Relaxed structures: Amm2 BaTiO3(100) on Fm-3m CaF2(111)

5 cells of BaTiO3(100) on 6 of CaF2(111), with [011] along [10-1]; the film is strained by −0.6% and −4.4% in the plane and +2.1% along its normal. The learned potential PET-MAD placed the film on the substrate, for up to three pairs of terminations. DFT then relaxed up to 6 Å on each side of the interface, with the rest of the substrate held and the rest of the film rigid, and the same atoms of each slab alone.

The interface (25 Ba, 36 Ca, 72 F, 75 O and 25 Ti atoms), relaxed in r2SCAN+rVV10:
233
Lattice="3.8374 0 0 0 19.9395 0 0 0 51.84" pbc="T T F"
F 0.004 0.002 6.744
F 1.923 3.325 6.744
F 0.004 6.649 6.744
F 1.923 9.972 6.744
F 0.004 13.295 6.744
F 1.923 16.618 6.744
Ca 1.921 1.106 7.553
Ca 0.002 4.429 7.553
Ca 1.921 7.752 7.553
Ca 0.002 11.076 7.553
Ca 1.921 14.399 7.553
Ca 0.002 17.722 7.553
F 0.004 2.216 8.344
F 1.923 5.539 8.344
F 0.004 8.862 8.344
F 1.923 12.185 8.344
F 0.004 15.509 8.344
F 1.923 18.832 8.344
F 1.919 1.107 9.886
F 0 4.431 9.886
F 1.919 7.754 9.886
F 0 11.077 9.886
F 1.919 14.4 9.886
F 0 17.724 9.886
Ca 3.834 2.215 10.67
Ca 1.915 5.538 10.67
Ca 3.834 8.861 10.67
Ca 1.915 12.185 10.67
Ca 3.834 15.508 10.67
Ca 1.915 18.831 10.67
F 0 -0.002 11.458
F 1.919 3.322 11.458
F 0 6.645 11.458
F 1.919 9.968 11.458
F 0 13.291 11.458
F 1.919 16.615 11.458
F 0 2.216 13.03
F 1.919 5.539 13.03
F 0 8.862 13.03
F 1.919 12.185 13.03
F 0 15.508 13.03
F 1.919 18.832 13.03
Ca 0 0 13.813
Ca 1.919 3.323 13.813
Ca 0 6.646 13.813
Ca 1.919 9.97 13.813
Ca 0 13.293 13.813
Ca 1.919 16.616 13.813
F 1.919 1.108 14.596
F 0 4.431 14.596
F 1.919 7.754 14.596
F 0 11.077 14.596
F 1.919 14.401 14.596
F 0 17.724 14.596
F 0 0 16.163
F 1.919 3.323 16.163
F 0 6.646 16.163
F 1.919 9.97 16.163
F 0 13.293 16.163
F 1.919 16.616 16.163
Ca 1.919 1.108 16.946
Ca 0 4.431 16.946
Ca 1.919 7.754 16.946
Ca 0 11.077 16.946
Ca 1.919 14.401 16.946
Ca 0 17.724 16.946
F 0 2.216 17.729
F 1.919 5.539 17.729
F 0 8.862 17.729
F 1.919 12.185 17.729
F 0 15.508 17.729
F 1.919 18.832 17.729
F 1.921 1.117 19.332
F 0.002 4.418 19.329
F 1.918 7.731 19.298
F 3.835 11.066 19.273
F 1.92 14.415 19.273
F 0 17.747 19.303
Ca 1.917 12.18 20.025
Ca 0.003 15.515 20.043
Ca 0.006 2.222 20.143
Ca 1.918 5.537 20.133
Ca 3.836 8.841 20.067
Ca 1.916 18.845 20.105
F 1.915 9.968 20.814
F 3.837 13.295 20.786
F 1.923 16.616 20.848
F 3.835 6.641 20.907
F 3.834 19.936 20.936
F 1.928 3.329 20.956
F 1.924 12.204 22.313
F 3.823 8.887 22.38
F 0.002 15.472 22.356
F 0.011 2.209 22.52
F 1.922 5.589 22.503
F 1.917 18.779 22.467
Ca 1.951 10.035 23.122
Ca 3.809 13.281 23.096
Ca 1.952 16.531 23.164
Ca 1.976 3.335 23.315
Ca 3.784 6.731 23.294
Ca 3.798 19.863 23.294
F 0.062 11.122 23.875
F 1.863 14.311 23.937
F 1.836 7.912 24.019
F 0.051 17.58 24.009
F 1.877 1.06 24.056
F 0.07 4.517 24.066
Ba 1.126 1.126 26.835
O 2.998 3.12 26.785
Ba 1.09 5.094 26.815
O 3.058 7.09 26.77
Ba 1.108 9.066 26.802
O 3 11.1 26.802
Ba 1.127 13.089 26.809
O 3.033 15.11 26.799
Ba 1.074 17.09 26.819
O 3.032 19.107 26.783
Ti 3.022 3.091 28.732
O 3.028 5.135 28.737
O 1.116 7.127 28.737
Ti 3.029 7.073 28.725
O 3.025 9.114 28.719
Ti 3.025 11.061 28.712
O 3.023 13.116 28.72
Ti 3.026 15.056 28.72
O 3.028 17.113 28.73
Ti 3.024 19.047 28.732
O 1.107 19.094 28.749
O 3.019 1.156 28.751
O 1.097 3.147 28.751
O 1.099 11.114 28.752
O 1.108 15.107 28.751
Ba 1.106 1.112 30.809
O 3.019 3.137 30.797
Ba 1.108 5.1 30.805
O 3.028 7.119 30.787
Ba 1.109 9.092 30.801
O 3.019 11.107 30.801
Ba 1.107 13.072 30.802
O 3.024 15.1 30.798
Ba 1.109 17.058 30.805
O 3.023 19.088 30.794
O 3.022 1.201 32.814
Ti 3.038 3.038 32.812
O 1.097 3.181 32.813
O 3.022 5.189 32.814
Ti 3.038 7.026 32.812
O 1.097 7.169 32.813
O 3.022 9.177 32.814
Ti 3.038 11.014 32.812
O 1.097 11.157 32.813
O 3.022 13.165 32.814
Ti 3.038 15.002 32.812
O 1.097 15.144 32.813
O 3.022 17.153 32.814
Ti 3.038 18.989 32.812
O 1.097 19.132 32.813
Ba 1.109 1.104 34.841
O 3.024 3.14 34.841
Ba 1.109 5.092 34.841
O 3.024 7.128 34.841
Ba 1.109 9.079 34.841
O 3.024 11.116 34.841
Ba 1.109 13.067 34.841
O 3.024 15.104 34.841
Ba 1.109 17.055 34.841
O 3.024 19.092 34.841
O 3.022 1.201 36.869
Ti 3.038 3.038 36.867
O 1.097 3.181 36.868
O 3.022 5.189 36.869
Ti 3.038 7.026 36.867
O 1.097 7.169 36.868
O 3.022 9.177 36.869
Ti 3.038 11.014 36.867
O 1.097 11.157 36.868
O 3.022 13.165 36.869
Ti 3.038 15.002 36.867
O 1.097 15.144 36.868
O 3.022 17.153 36.869
Ti 3.038 18.989 36.867
O 1.097 19.132 36.868
Ba 1.109 1.104 38.896
O 3.024 3.14 38.897
Ba 1.109 5.092 38.896
O 3.024 7.128 38.897
Ba 1.109 9.079 38.896
O 3.024 11.116 38.897
Ba 1.109 13.067 38.896
O 3.024 15.104 38.897
Ba 1.109 17.055 38.896
O 3.024 19.092 38.897
O 3.026 1.201 40.908
Ti 3.024 3.043 40.892
O 1.107 3.187 40.915
O 3.026 5.189 40.908
Ti 3.024 7.031 40.892
O 1.107 7.174 40.915
O 3.026 9.177 40.908
Ti 3.024 11.019 40.892
O 1.107 11.162 40.915
O 3.026 13.165 40.908
Ti 3.024 15.007 40.892
O 1.107 15.15 40.915
O 3.026 17.152 40.908
Ti 3.024 18.994 40.892
O 1.107 19.138 40.915
O 3.025 3.146 42.935
O 3.025 7.134 42.935
O 3.025 11.122 42.935
O 3.025 15.11 42.935
O 3.025 19.098 42.935
Ba 1.108 1.11 43.001
Ba 1.108 5.098 43.001
Ba 1.108 9.086 43.001
Ba 1.108 13.074 43.001
Ba 1.108 17.062 43.001
Ti 3.029 3.038 44.841
Ti 3.029 7.026 44.841
Ti 3.029 11.014 44.841
Ti 3.029 15.002 44.841
Ti 3.029 18.99 44.841
O 3.022 1.253 44.942
O 3.022 5.241 44.942
O 3.022 9.229 44.942
O 3.022 13.216 44.942
O 3.022 17.204 44.942
O 1.103 3.225 45.01
O 1.103 7.213 45.01
O 1.103 11.201 45.01
O 1.103 15.189 45.01
O 1.103 19.177 45.01

The strained slab of Amm2 BaTiO3(100) alone (25 Ba, 75 O and 25 Ti atoms), relaxed in r2SCAN+rVV10:
125
Lattice="3.8374 0 0 0 19.9395 0 0 0 32" pbc="T T F"
Ba 1.109 1.116 6.91
O 3.026 3.129 6.892
Ba 1.108 5.104 6.91
O 3.027 7.117 6.892
Ba 1.108 9.092 6.91
O 3.027 11.105 6.892
Ba 1.109 13.08 6.91
O 3.026 15.092 6.892
Ba 1.108 17.067 6.91
O 3.026 19.08 6.892
O 3.027 1.147 8.823
O 1.108 3.138 8.842
Ti 3.029 3.093 8.819
O 3.027 5.135 8.823
O 1.107 7.125 8.842
Ti 3.029 7.081 8.819
O 3.027 9.123 8.823
O 1.108 11.113 8.842
Ti 3.027 11.069 8.818
O 3.027 13.11 8.823
O 1.107 15.101 8.842
Ti 3.029 15.057 8.819
O 3.027 17.098 8.823
Ti 3.029 19.045 8.819
O 1.107 19.089 8.842
Ba 1.111 1.111 10.898
O 3.025 3.132 10.888
Ba 1.111 5.098 10.898
O 3.025 7.12 10.889
Ba 1.111 9.086 10.898
O 3.025 11.108 10.889
Ba 1.111 13.074 10.898
O 3.025 15.096 10.888
Ba 1.111 17.062 10.898
O 3.025 19.084 10.889
O 3.025 1.2 12.906
Ti 3.04 3.036 12.903
O 1.1 3.179 12.905
O 3.025 5.188 12.906
Ti 3.04 7.024 12.903
O 1.1 7.167 12.905
O 3.025 9.175 12.906
Ti 3.04 11.012 12.903
O 1.1 11.155 12.905
O 3.025 13.163 12.906
Ti 3.04 15 12.903
O 1.1 15.143 12.905
O 3.025 17.151 12.906
Ti 3.04 18.988 12.903
O 1.1 19.131 12.905
Ba 1.111 1.102 14.933
O 3.026 3.139 14.933
Ba 1.111 5.09 14.933
O 3.026 7.126 14.933
Ba 1.111 9.078 14.933
O 3.026 11.114 14.933
Ba 1.111 13.066 14.933
O 3.026 15.102 14.933
Ba 1.111 17.054 14.933
O 3.026 19.09 14.933
O 3.025 1.2 16.961
Ti 3.04 3.036 16.959
O 1.1 3.179 16.96
O 3.025 5.188 16.961
Ti 3.04 7.024 16.959
O 1.1 7.167 16.96
O 3.025 9.175 16.961
Ti 3.04 11.012 16.959
O 1.1 11.155 16.96
O 3.025 13.163 16.961
Ti 3.04 15 16.959
O 1.1 15.143 16.96
O 3.025 17.151 16.961
Ti 3.04 18.988 16.959
O 1.1 19.131 16.96
Ba 1.111 1.102 18.988
O 3.026 3.139 18.988
Ba 1.111 5.09 18.988
O 3.026 7.126 18.988
Ba 1.111 9.078 18.988
O 3.026 11.114 18.988
Ba 1.111 13.066 18.988
O 3.026 15.102 18.988
Ba 1.111 17.054 18.988
O 3.026 19.09 18.988
O 3.028 1.199 21
Ti 3.026 3.041 20.984
O 1.11 3.185 21.007
O 3.028 5.187 21
Ti 3.026 7.029 20.984
O 1.11 7.173 21.007
O 3.028 9.175 21
Ti 3.026 11.017 20.984
O 1.11 11.161 21.007
O 3.028 13.163 21
Ti 3.026 15.005 20.984
O 1.11 15.149 21.007
O 3.028 17.151 21
Ti 3.026 18.993 20.984
O 1.11 19.137 21.007
O 3.028 3.145 23.027
O 3.028 7.133 23.027
O 3.028 11.12 23.027
O 3.028 15.108 23.027
O 3.028 19.096 23.027
Ba 1.11 1.109 23.093
Ba 1.11 5.096 23.093
Ba 1.11 9.084 23.093
Ba 1.11 13.072 23.093
Ba 1.11 17.06 23.093
Ti 3.032 3.037 24.933
Ti 3.032 7.024 24.933
Ti 3.032 11.012 24.933
Ti 3.032 15 24.933
Ti 3.032 18.988 24.933
O 3.025 1.251 25.034
O 3.025 5.239 25.034
O 3.025 9.227 25.034
O 3.025 13.215 25.034
O 3.025 17.203 25.034
O 1.106 3.224 25.102
O 1.106 7.211 25.102
O 1.106 11.199 25.102
O 1.106 15.187 25.102
O 1.106 19.175 25.102

The interface (25 Ba, 36 Ca, 72 F, 75 O and 25 Ti atoms), relaxed in r2SCAN+rVV10:
233
Lattice="3.8374 0 0 0 19.9395 0 0 0 51.2" pbc="T T F"
F 0.004 0.002 6.727
F 1.923 3.325 6.727
F 0.004 6.649 6.727
F 1.923 9.972 6.727
F 0.004 13.295 6.727
F 1.923 16.618 6.727
Ca 1.921 1.106 7.536
Ca 0.002 4.429 7.536
Ca 1.921 7.752 7.536
Ca 0.002 11.076 7.536
Ca 1.921 14.399 7.536
Ca 0.002 17.722 7.536
F 0.004 2.216 8.326
F 1.923 5.539 8.326
F 0.004 8.862 8.326
F 1.923 12.185 8.326
F 0.004 15.509 8.326
F 1.923 18.832 8.326
F 1.919 1.107 9.868
F 0 4.431 9.868
F 1.919 7.754 9.868
F 0 11.077 9.868
F 1.919 14.4 9.868
F 0 17.724 9.868
Ca 3.834 2.215 10.652
Ca 1.915 5.538 10.652
Ca 3.834 8.861 10.652
Ca 1.915 12.185 10.652
Ca 3.834 15.508 10.652
Ca 1.915 18.831 10.652
F 0 -0.002 11.441
F 1.919 3.322 11.441
F 0 6.645 11.441
F 1.919 9.968 11.441
F 0 13.291 11.441
F 1.919 16.615 11.441
F 0 2.216 13.012
F 1.919 5.539 13.012
F 0 8.862 13.012
F 1.919 12.185 13.012
F 0 15.508 13.012
F 1.919 18.832 13.012
Ca 0 0 13.795
Ca 1.919 3.323 13.795
Ca 0 6.646 13.795
Ca 1.919 9.97 13.795
Ca 0 13.293 13.795
Ca 1.919 16.616 13.795
F 1.919 1.108 14.578
F 0 4.431 14.578
F 1.919 7.754 14.578
F 0 11.077 14.578
F 1.919 14.401 14.578
F 0 17.724 14.578
F 0 0 16.145
F 1.919 3.323 16.145
F 0 6.646 16.145
F 1.919 9.97 16.145
F 0 13.293 16.145
F 1.919 16.616 16.145
Ca 1.919 1.108 16.928
Ca 0 4.431 16.928
Ca 1.919 7.754 16.928
Ca 0 11.077 16.928
Ca 1.919 14.401 16.928
Ca 0 17.724 16.928
F 0 2.216 17.712
F 1.919 5.539 17.712
F 0 8.862 17.712
F 1.919 12.185 17.712
F 0 15.508 17.712
F 1.919 18.832 17.712
F 1.917 14.389 19.244
F 1.918 1.097 19.304
F 3.837 4.476 19.329
F 1.918 7.72 19.319
F 3.837 11.044 19.269
F 3.836 17.761 19.252
Ca 1.917 12.136 20.038
Ca 3.835 15.5 19.973
Ca 1.918 18.807 20.04
Ca 3.836 2.261 20.074
Ca 3.836 8.87 20.148
Ca 1.917 5.563 20.161
F 3.835 13.277 20.753
F 1.915 16.633 20.754
F 1.918 3.312 20.876
F 1.918 9.934 20.863
F 3.837 19.913 20.882
F 3.836 6.695 21.03
F 3.832 15.539 22.194
F 1.914 12.127 22.34
F 3.836 2.253 22.42
F 1.916 5.414 22.538
F 1.918 18.665 22.53
F 0 9.208 22.588
Ca 3.832 13.413 23.035
Ca 0.001 0.043 23.102
Ca 1.911 16.453 23.146
Ca 1.915 3.261 23.328
Ca 0 6.615 23.39
Ca 1.918 10.087 23.356
F 1.92 1.027 23.735
F 1.92 7.803 23.712
F 1.913 14.348 23.71
F 3.831 4.337 24.147
F 3.828 11.553 24.231
F 3.828 16.785 24.319
O 3.824 6.446 26.036
O 1.907 4.347 26.13
O 3.824 14.324 26.14
O 3.823 2.388 26.164
Ti 3.821 4.185 26.23
O 1.903 12.223 26.213
Ti 3.824 16.112 26.221
O 1.905 16.323 26.21
Ti 3.824 12.039 26.282
O 3.821 18.488 26.271
O 1.901 0.454 26.421
O 1.902 8.389 26.371
O 3.821 10.233 26.366
Ti 3.819 0.302 26.524
Ti 3.821 8.218 26.476
Ba 1.904 14.198 28.134
O 3.823 4.325 28.197
Ba 1.903 6.207 28.177
O 3.822 12.243 28.242
O 3.823 16.231 28.242
Ba 1.903 18.179 28.183
Ba 1.903 2.337 28.267
O 3.821 8.202 28.336
Ba 1.903 10.244 28.307
O 3.82 0.365 28.38
O 1.902 0.352 30.347
O 3.822 2.385 30.316
Ti 3.82 4.217 30.34
O 1.904 4.352 30.293
O 3.822 6.318 30.328
O 1.903 8.296 30.335
O 3.822 10.316 30.318
Ti 3.82 12.189 30.314
O 1.904 12.298 30.3
O 3.822 14.285 30.285
Ti 3.82 16.14 30.262
O 1.904 16.273 30.289
O 3.822 18.288 30.301
Ti 3.823 0.186 30.35
Ti 3.821 8.165 30.361
O 3.82 0.299 32.331
Ba 1.905 2.251 32.331
O 3.82 4.287 32.331
Ba 1.905 6.239 32.331
O 3.82 8.275 32.331
Ba 1.905 10.226 32.331
O 3.82 12.263 32.331
Ba 1.905 14.214 32.331
O 3.82 16.251 32.331
Ba 1.905 18.202 32.331
Ti 3.834 0.197 34.357
O 1.893 0.34 34.358
O 3.819 2.348 34.359
Ti 3.834 4.185 34.357
O 1.893 4.328 34.358
O 3.819 6.336 34.359
Ti 3.834 8.173 34.357
O 1.893 8.316 34.358
O 3.819 10.324 34.359
Ti 3.834 12.161 34.357
O 1.893 12.304 34.358
O 3.819 14.312 34.359
Ti 3.834 16.149 34.357
O 1.893 16.292 34.358
O 3.819 18.3 34.359
O 3.82 0.299 36.387
Ba 1.905 2.251 36.386
O 3.82 4.287 36.387
Ba 1.905 6.239 36.386
O 3.82 8.275 36.387
Ba 1.905 10.226 36.386
O 3.82 12.263 36.387
Ba 1.905 14.214 36.386
O 3.82 16.251 36.387
Ba 1.905 18.202 36.386
Ti 3.834 0.197 38.412
O 1.893 0.34 38.413
O 3.819 2.348 38.415
Ti 3.834 4.185 38.412
O 1.893 4.328 38.413
O 3.819 6.336 38.415
Ti 3.834 8.173 38.412
O 1.893 8.316 38.413
O 3.819 10.324 38.415
Ti 3.834 12.161 38.412
O 1.893 12.304 38.413
O 3.819 14.312 38.415
Ti 3.834 16.149 38.412
O 1.893 16.292 38.413
O 3.819 18.3 38.415
O 3.819 0.296 40.42
Ba 1.903 2.256 40.416
O 3.819 4.284 40.42
Ba 1.903 6.244 40.416
O 3.819 8.272 40.42
Ba 1.903 10.231 40.416
O 3.819 12.26 40.42
Ba 1.903 14.219 40.416
O 3.819 16.248 40.42
Ba 1.903 18.207 40.416
Ti 3.815 0.239 42.498
O 1.902 0.315 42.474
O 3.819 2.309 42.498
Ti 3.815 4.227 42.498
O 1.902 4.303 42.474
O 3.819 6.296 42.498
Ti 3.815 8.215 42.498
O 1.902 8.291 42.474
O 3.819 10.284 42.498
Ti 3.815 12.203 42.498
O 1.902 12.279 42.474
O 3.819 14.272 42.498
Ti 3.815 16.191 42.498
O 1.902 16.267 42.474
O 3.819 18.26 42.498
O 3.819 0.294 44.422
Ba 1.9 2.26 44.409
O 3.819 4.282 44.422
Ba 1.9 6.248 44.409
O 3.819 8.27 44.422
Ba 1.9 10.236 44.409
O 3.819 12.258 44.422
Ba 1.9 14.224 44.409
O 3.819 16.246 44.422
Ba 1.9 18.212 44.409

The strained slab of Amm2 BaTiO3(100) alone (25 Ba, 75 O and 25 Ti atoms), relaxed in r2SCAN+rVV10:
125
Lattice="3.8374 0 0 0 19.9395 0 0 0 32" pbc="T T F"
O 1.902 0.38 6.915
O 1.903 4.368 6.915
O 1.9 8.356 6.914
O 1.902 12.344 6.915
O 1.9 16.332 6.915
O 3.82 2.396 6.97
O 3.82 6.384 6.97
O 3.82 10.372 6.97
O 3.82 14.36 6.97
O 3.819 18.348 6.97
Ti 3.816 0.195 7.067
Ti 3.815 4.183 7.067
Ti 3.82 8.171 7.066
Ti 3.815 12.159 7.067
Ti 3.82 16.147 7.067
Ba 1.899 2.257 8.897
Ba 1.9 6.245 8.897
Ba 1.899 10.233 8.897
Ba 1.9 14.221 8.898
Ba 1.9 18.209 8.898
O 3.819 0.302 8.968
O 3.819 4.29 8.968
O 3.819 8.277 8.968
O 3.819 12.265 8.968
O 3.819 16.253 8.968
Ti 3.817 0.201 11.011
O 1.9 0.334 10.996
O 3.819 2.341 11
Ti 3.818 4.188 11.011
O 1.9 4.322 10.996
O 3.819 6.329 11
Ti 3.818 8.176 11.011
O 1.9 8.31 10.996
O 3.819 10.317 11
Ti 3.818 12.164 11.011
O 1.9 12.298 10.996
O 3.819 14.305 11
Ti 3.818 16.152 11.011
O 1.9 16.286 10.996
O 3.819 18.293 11
O 3.817 0.297 13.013
Ba 1.901 2.249 13.012
O 3.817 4.285 13.013
Ba 1.901 6.237 13.012
O 3.817 8.273 13.013
Ba 1.901 10.225 13.012
O 3.817 12.261 13.013
Ba 1.901 14.213 13.012
O 3.817 16.249 13.013
Ba 1.901 18.201 13.012
Ti 3.831 0.195 15.039
O 1.89 0.338 15.04
O 3.815 2.346 15.041
Ti 3.831 4.183 15.039
O 1.89 4.326 15.04
O 3.815 6.334 15.041
Ti 3.831 8.171 15.039
O 1.89 8.314 15.04
O 3.815 10.322 15.041
Ti 3.831 12.159 15.039
O 1.89 12.302 15.04
O 3.815 14.31 15.041
Ti 3.831 16.147 15.039
O 1.89 16.29 15.04
O 3.815 18.298 15.041
O 3.817 0.297 17.068
Ba 1.901 2.249 17.068
O 3.817 4.285 17.068
Ba 1.901 6.237 17.068
O 3.817 8.273 17.068
Ba 1.901 10.225 17.068
O 3.817 12.261 17.068
Ba 1.901 14.213 17.068
O 3.817 16.249 17.068
Ba 1.901 18.201 17.068
Ti 3.831 0.195 19.094
O 1.89 0.338 19.095
O 3.815 2.346 19.096
Ti 3.831 4.183 19.094
O 1.89 4.326 19.095
O 3.815 6.334 19.096
Ti 3.831 8.171 19.094
O 1.89 8.314 19.095
O 3.815 10.322 19.096
Ti 3.831 12.159 19.094
O 1.89 12.302 19.095
O 3.815 14.31 19.096
Ti 3.831 16.147 19.094
O 1.89 16.29 19.095
O 3.815 18.298 19.096
O 3.815 0.294 21.102
Ba 1.9 2.254 21.098
O 3.815 4.282 21.102
Ba 1.9 6.242 21.098
O 3.815 8.27 21.102
Ba 1.9 10.23 21.098
O 3.815 12.258 21.102
Ba 1.9 14.218 21.098
O 3.815 16.246 21.102
Ba 1.9 18.205 21.098
Ti 3.812 0.237 23.18
O 1.899 0.313 23.155
O 3.816 2.307 23.179
Ti 3.812 4.225 23.18
O 1.899 4.301 23.155
O 3.816 6.295 23.179
Ti 3.812 8.213 23.18
O 1.899 8.289 23.155
O 3.816 10.283 23.179
Ti 3.812 12.201 23.18
O 1.899 12.277 23.155
O 3.816 14.271 23.179
Ti 3.812 16.189 23.18
O 1.899 16.265 23.155
O 3.816 18.259 23.179
O 3.815 0.293 25.104
Ba 1.897 2.258 25.091
O 3.815 4.281 25.104
Ba 1.897 6.246 25.091
O 3.815 8.268 25.104
Ba 1.897 10.234 25.091
O 3.815 12.256 25.104
Ba 1.897 14.222 25.091
O 3.815 16.244 25.104
Ba 1.897 18.21 25.091
